Relaxed structures from a DFT study of Mn on W's site beside an adatom of H in free-standing monolayer 2H-WS2

They can include metastable forms and reference structures, such as a clean host or a free molecule. Learned potentials proposed many of the starting structures, and made any amorphous part.

A slab (HMnS72W35, charge -1, net moment 3 μB), relaxed in rev-vdW-DF2:
109
Lattice="19.0394 0 0 -9.5197 16.4886 0 0 0 19" pbc="T T F"
S 7.926 10.068 7.348
S 11.113 10.068 7.348
S -6.317 12.806 7.333
S 6.317 12.806 7.333
S 9.52 12.817 7.333
S -7.903 15.551 7.332
S 7.903 15.551 7.332
S 6.342 1.835 7.383
S 9.52 1.832 7.376
S 12.697 1.835 7.383
S 3.16 1.861 7.409
S 15.879 1.861 7.409
S -1.576 4.556 7.415
S 1.576 4.556 7.416
S 4.753 4.581 7.392
S 7.93 4.577 7.375
S 11.11 4.577 7.375
S 14.286 4.581 7.391
S -3.165 7.318 7.378
S 0 7.309 7.394
S 3.165 7.318 7.379
S 6.341 7.322 7.367
S 9.52 7.322 7.362
S 12.699 7.322 7.367
S -4.748 10.066 7.358
S -1.581 10.068 7.367
S 1.581 10.068 7.367
S 4.748 10.066 7.358
S -3.163 12.822 7.36
S 0 12.822 7.365
S 3.163 12.822 7.36
S -4.756 15.578 7.364
S -1.586 15.575 7.37
S 1.586 15.575 7.37
S 4.756 15.578 7.363
S 0 1.679 7.64
Mn 9.52 16.148 8.805
W 3.202 0.026 8.947
W 15.838 0.026 8.947
W 9.52 5.496 8.944
W -4.758 8.244 8.942
W 4.758 8.244 8.943
W 7.932 8.245 8.932
W 11.108 8.245 8.932
W -6.339 10.988 8.924
W -3.168 10.99 8.936
W 0 10.991 8.942
W 3.168 10.99 8.936
W 6.339 10.988 8.924
W 9.52 10.989 8.911
W -7.899 13.72 8.897
W -4.756 13.733 8.929
W -1.584 13.739 8.94
W 1.584 13.739 8.94
W 4.756 13.733 8.929
W 7.898 13.719 8.897
W -3.172 16.481 8.949
W 0 16.485 8.947
W 3.173 16.481 8.949
W 7.935 2.747 8.952
W 11.104 2.747 8.952
W 1.634 2.781 9.041
W 4.766 2.752 8.972
W 14.273 2.752 8.971
W 17.405 2.781 9.041
W -3.169 5.505 8.971
W 0 5.494 8.99
W 3.169 5.505 8.971
W 6.348 5.5 8.953
W 12.691 5.5 8.952
W -1.587 8.247 8.954
W 1.587 8.247 8.955
S -7.98 15.579 10.43
S 7.98 15.579 10.43
S 6.36 1.825 10.531
S 9.52 1.828 10.525
S 12.679 1.825 10.531
S 4.772 4.592 10.539
S 7.937 4.583 10.524
S 11.102 4.583 10.523
S 14.267 4.592 10.539
S -3.18 7.346 10.531
S 0 7.347 10.539
S 3.179 7.346 10.531
S 6.351 7.338 10.517
S 9.52 7.336 10.51
S 12.688 7.338 10.517
S -4.761 10.081 10.509
S -1.587 10.084 10.52
S 1.587 10.084 10.52
S 4.761 10.081 10.509
S 7.936 10.084 10.496
S 11.103 10.084 10.496
S -6.345 12.821 10.501
S -3.173 12.822 10.51
S 0 12.823 10.516
S 3.173 12.822 10.51
S 6.345 12.821 10.501
S 9.52 12.832 10.465
S -4.762 15.556 10.52
S -1.586 15.565 10.522
S 1.586 15.565 10.522
S 4.762 15.556 10.52
S 3.213 1.817 10.565
S 15.826 1.817 10.564
S -1.607 4.625 10.582
S 1.607 4.625 10.582
S 0 1.882 10.682
H 0.001 2.838 11.668

A slab (HMnS72W35, charge -2, net moment 4 μB), relaxed in rev-vdW-DF2:
109
Lattice="19.0394 0 0 -9.5197 16.4886 0 0 0 19" pbc="T T F"
S 3.19 1.842 7.353
S 6.36 1.832 7.366
S 9.529 1.829 7.383
S 12.697 1.824 7.402
S 15.86 1.805 7.42
S 0.001 1.876 7.353
S -1.59 4.593 7.372
S 1.589 4.613 7.35
S 4.766 4.592 7.366
S 7.939 4.584 7.379
S 11.112 4.579 7.391
S 14.282 4.573 7.397
S -3.174 7.329 7.386
S -0.003 7.34 7.376
S 3.172 7.341 7.374
S 6.349 7.338 7.383
S 9.521 7.334 7.391
S 12.695 7.329 7.391
S -4.76 10.075 7.386
S -1.587 10.076 7.379
S 1.585 10.082 7.382
S 4.755 10.082 7.391
S 7.928 10.084 7.402
S 11.101 10.082 7.397
S -6.337 12.815 7.372
S -3.164 12.816 7.377
S 0.003 12.82 7.382
S 3.172 12.824 7.401
S 6.337 12.83 7.409
S 9.493 12.832 7.42
S -7.895 15.551 7.353
S -4.731 15.558 7.35
S -1.576 15.565 7.374
S 1.589 15.566 7.391
S 4.759 15.562 7.409
S 7.988 15.604 7.593
W 3.229 0.002 8.92
Mn 0.287 0.165 8.86
W 7.937 2.747 8.949
W 1.616 2.795 8.921
W 4.767 2.752 8.932
W 0.002 5.507 8.946
W 3.169 5.508 8.942
W 6.348 5.5 8.949
W -4.749 13.737 8.946
W -3.165 16.48 8.942
W 15.79 0.001 9.024
W 11.106 2.746 8.966
W 14.279 2.746 8.98
W 17.431 2.781 8.953
W -3.164 5.502 8.963
W 9.521 5.497 8.96
W 12.695 5.499 8.966
W -4.757 8.246 8.963
W -1.587 8.25 8.957
W 4.755 8.244 8.958
W 7.931 8.245 8.966
W 11.11 8.245 8.966
W 1.584 8.25 8.953
W -6.337 10.998 8.963
W -3.169 10.99 8.957
W -0.004 10.99 8.958
W 3.163 10.988 8.968
W 6.327 10.988 8.98
W 9.518 10.993 8.98
W -1.583 13.735 8.953
W 1.577 13.734 8.968
W 4.743 13.731 8.993
W 7.896 13.674 9.024
W 11.123 13.706 8.953
W -0.003 16.484 8.958
W 3.16 16.473 8.98
S 0.018 1.807 10.456
S 3.181 1.837 10.493
S 6.345 1.831 10.514
S 9.513 1.83 10.531
S 12.683 1.832 10.548
S -1.572 4.591 10.538
S 1.591 4.589 10.522
S 4.758 4.579 10.515
S 7.929 4.578 10.525
S 11.105 4.581 10.536
S 14.282 4.589 10.542
S -3.168 7.332 10.536
S 0.001 7.332 10.528
S 3.167 7.326 10.527
S 6.341 7.323 10.531
S 9.52 7.327 10.536
S 12.697 7.331 10.539
S -4.754 10.079 10.537
S -1.588 10.076 10.536
S 1.576 10.071 10.537
S 4.743 10.061 10.544
S 7.928 10.067 10.548
S 11.115 10.074 10.542
S -6.33 12.832 10.538
S -3.17 12.824 10.528
S -0.01 12.818 10.537
S -7.946 15.601 10.456
S -4.75 15.572 10.522
S -1.592 15.569 10.527
S 1.565 15.565 10.544
S 15.872 1.856 10.557
S 3.148 12.81 10.552
S 6.304 12.782 10.586
S 9.544 12.818 10.557
S 7.883 15.544 10.637
S 4.702 15.557 10.586
H 7.076 15.077 11.65
